Relaxed structures: Fm-3m ScSe(100) on Fm-3m Co2MnSi(110)

3 cells of ScSe(100) on 2 of Co2MnSi(110), with [011] along [1-10]; the film is strained by +2.2% and −3.7% in the plane and +0.4% along its normal. The learned potential PET-MAD placed the film on the substrate, for up to three pairs of terminations. DFT then relaxed up to 6 Å on each side of the interface, with the rest of the substrate held and the rest of the film rigid, and the same atoms of each slab alone.

The interface (24 Co, 12 Mn, 15 Sc, 15 Se and 12 Si atoms), relaxed in r2SCAN+rVV10:
78
Lattice="3.9407 0 0 0 11.146 0 0 0 38.4" pbc="T T F"
Si 1.97 0 7.236
Co 0 1.393 7.236
Mn 1.97 2.787 7.236
Co 0 4.18 7.236
Si 1.97 5.573 7.236
Co 0 6.966 7.236
Mn 1.97 8.36 7.236
Co 0 9.753 7.236
Mn 0 0 9.206
Co 1.97 1.393 9.206
Si 0 2.787 9.206
Co 1.97 4.18 9.206
Mn 0 5.573 9.206
Co 1.97 6.966 9.206
Si 0 8.36 9.206
Co 1.97 9.753 9.206
Si 1.97 0 11.177
Co 0 1.393 11.177
Mn 1.97 2.787 11.177
Co 0 4.18 11.177
Si 1.97 5.573 11.177
Co 0 6.966 11.177
Mn 1.97 8.36 11.177
Co 0 9.753 11.177
Mn 0.001 0.001 13.142
Co 1.972 1.385 13.14
Co 1.972 4.188 13.139
Mn 0.001 5.572 13.142
Co 1.972 6.961 13.145
Co 1.972 9.758 13.145
Si 0.001 2.786 13.154
Si 0.001 8.36 13.154
Co 0.001 1.375 15.122
Mn 1.972 2.787 15.055
Co 0.001 4.198 15.121
Co 0.001 6.939 15.112
Mn 1.972 8.359 15.085
Co 0.001 9.78 15.112
Si 1.972 0.006 15.155
Si 1.972 5.567 15.155
Si 0.002 2.786 17.025
Si 0.002 8.36 16.976
Co 1.973 1.497 17.068
Co 1.973 4.077 17.069
Co 1.973 7.027 17.063
Co 1.973 9.692 17.06
Mn 0.001 5.601 17.236
Mn 0.001 11.118 17.242
Sc 1.976 8.369 19.307
Sc 1.975 0.933 19.433
Sc 1.976 4.665 19.43
Se 0.006 6.5 20.243
Se 0.006 10.242 20.24
Se 0.005 2.799 20.316
Se 1.977 0.941 22.933
Se 1.977 4.655 22.933
Sc 0.006 6.508 22.95
Se 1.977 8.371 22.913
Sc 0.007 10.234 22.949
Sc 0.007 2.798 22.978
Sc 1.977 0.941 25.695
Se 0.007 2.799 25.695
Sc 1.977 4.656 25.695
Se 0.007 6.514 25.695
Sc 1.977 8.372 25.695
Se 0.007 10.229 25.695
Se 1.975 0.933 28.346
Se 1.975 4.648 28.346
Se 1.975 8.363 28.346
Sc 0.007 2.79 28.498
Sc 0.007 6.505 28.498
Sc 0.007 10.22 28.498
Sc 1.976 0.933 30.918
Sc 1.976 4.648 30.918
Sc 1.976 8.363 30.918
Se 0.005 2.79 31.288
Se 0.005 6.505 31.288
Se 0.005 10.221 31.288

The strained slab of Fm-3m ScSe(100) alone (15 Sc and 15 Se atoms), relaxed in r2SCAN+rVV10:
30
Lattice="3.9407 0 0 0 11.146 0 0 0 25.6" pbc="T T F"
Se 0.028 2.802 7.078
Se 0.028 6.517 7.078
Se 0.028 10.232 7.078
Sc 1.998 0.944 7.585
Sc 1.998 4.659 7.586
Sc 1.998 8.375 7.585
Sc 0.028 2.802 9.871
Sc 0.028 6.517 9.871
Sc 0.028 10.232 9.871
Se 1.999 0.944 10.165
Se 1.999 4.66 10.165
Se 1.999 8.375 10.165
Sc 1.999 0.948 12.808
Se 0.029 2.806 12.808
Sc 1.999 4.664 12.808
Se 0.029 6.521 12.808
Sc 1.999 8.379 12.808
Se 0.029 10.237 12.808
Se 1.996 0.94 15.46
Se 1.996 4.655 15.46
Se 1.996 8.371 15.46
Sc 0.028 2.797 15.612
Sc 0.028 6.512 15.612
Sc 0.028 10.228 15.612
Sc 1.997 0.94 18.032
Sc 1.997 4.655 18.032
Sc 1.997 8.37 18.032
Se 0.027 2.797 18.402
Se 0.027 6.513 18.402
Se 0.027 10.228 18.402
